Relaxed crystal structures

Li2TaSbO6 (R-3), relaxed in r2SCANh:
{"group": "R-3", "cell": {"a": 5.149, "c": 13.576}, "sites": [["Li", "6c", 0, 0, 0.2442], ["Ta", "3a", 0, 0, 0], ["Sb", "3b", 0, 0, 0.5], ["O", "18f", -0.0002, 0.3771, 0.7505]]}

LiLu2TaO6 (R3), relaxed in r2SCANh:
{"group": "R3", "cell": {"a": 5.44, "c": 14.734}, "sites": [["Ta", "3a", 0, 0, 0], ["Li", "3a", 0, 0, 0.5376], ["Lu", "3a", 0, 0, 0.2959], ["Lu", "3a", 0, 0, 0.7945], ["O", "9b", 0.0267, 0.3259, 0.061], ["O", "9b", 0.2863, 0.2797, 0.9064]]}

LiLu2TaO6 (R3), relaxed in r2SCANh:
{"group": "R3", "cell": {"a": 5.457, "c": 14.253}, "sites": [["Ta", "3a", 0, 0, 0.152], ["Li", "3a", 0, 0, 0.8744], ["Lu", "3a", 0, 0, 0.365], ["Lu", "3a", 0, 0, 0.6458], ["O", "9b", 0.2734, -0.015, 0.2457], ["O", "9b", 0.659, 0.9556, 0.7492]]}

LuCd2TaO6 (R3), relaxed in r2SCANh:
{"group": "R3", "cell": {"a": 5.553, "c": 14.418}, "sites": [["Ta", "3a", 0, 0, 0], ["Lu", "3a", 0, 0, 0.5019], ["Cd", "3a", 0, 0, 0.2729], ["Cd", "3a", 0, 0, 0.7779], ["O", "9b", 0.0512, 0.3246, 0.069], ["O", "9b", 0.2988, 0.2636, 0.9094]]}

LuCd2TaO6 (R3), relaxed in r2SCANh:
{"group": "R3", "cell": {"a": 5.545, "c": 14.721}, "sites": [["Ta", "3a", 0, 0, 0.157], ["Lu", "3a", 0, 0, 0.8607], ["Cd", "3a", 0, 0, 0.3712], ["Cd", "3a", 0, 0, 0.6426], ["O", "9b", 0.2826, 0.0013, 0.2468], ["O", "9b", 0.6624, 0.9496, 0.7602]]}

TlBa2TaO6 (Fm-3m), relaxed in r2SCANh:
{"group": "Fm-3m", "cell": {"a": 8.406}, "sites": [["Ba", "8c", 0.25, 0.25, 0.25], ["Tl", "4b", 0.5, 0.5, 0.5], ["Ta", "4a", 0, 0, 0], ["O", "24e", 0.2354, 0, 0]]}

Lu2AgTaO6 (R3), relaxed in r2SCANh:
{"group": "R3", "cell": {"a": 5.581, "c": 15.009}, "sites": [["Ta", "3a", 0, 0, 0], ["Ag", "3a", 0, 0, 0.5395], ["Lu", "3a", 0, 0, 0.3047], ["Lu", "3a", 0, 0, 0.7959], ["O", "9b", 0.0072, 0.3133, 0.0586], ["O", "9b", 0.2468, 0.2891, 0.9069]]}

LiLu2TaO6 (R3), relaxed in r2SCANh:
{"group": "R3", "cell": {"a": 5.455, "c": 14.529}, "sites": [["Ta", "3a", 0, 0, 0], ["Li", "3a", 0, 0, 0.7981], ["Lu", "3a", 0, 0, 0.2876], ["Lu", "3a", 0, 0, 0.5036], ["O", "9b", 0.0598, 0.3362, 0.063], ["O", "9b", 0.2926, 0.2778, 0.9055]]}

LuCd2TaO6 (C2/m), relaxed in r2SCANh:
{"group": "C2/m", "cell": {"a": 9.64, "b": 5.796, "c": 5.507, "beta": 124.46}, "sites": [["Lu", "2a", 0, 0, 0], ["Cd", "4i", 0.2481, 0, 0.7184], ["Ta", "2d", 0, 0.5, 0.5], ["O", "4i", 0.267, 0, 0.1285], ["O", "8j", 0.0726, 0.26, 0.3381]]}

LuCd2TaO6 (R-3), relaxed in r2SCANh:
{"group": "R-3", "cell": {"a": 5.602, "c": 14.134}, "sites": [["Lu", "3a", 0, 0, 0], ["Cd", "6c", 0, 0, 0.2681], ["Ta", "3b", 0, 0, 0.5], ["O", "18f", 0.0274, 0.4007, 0.2491]]}
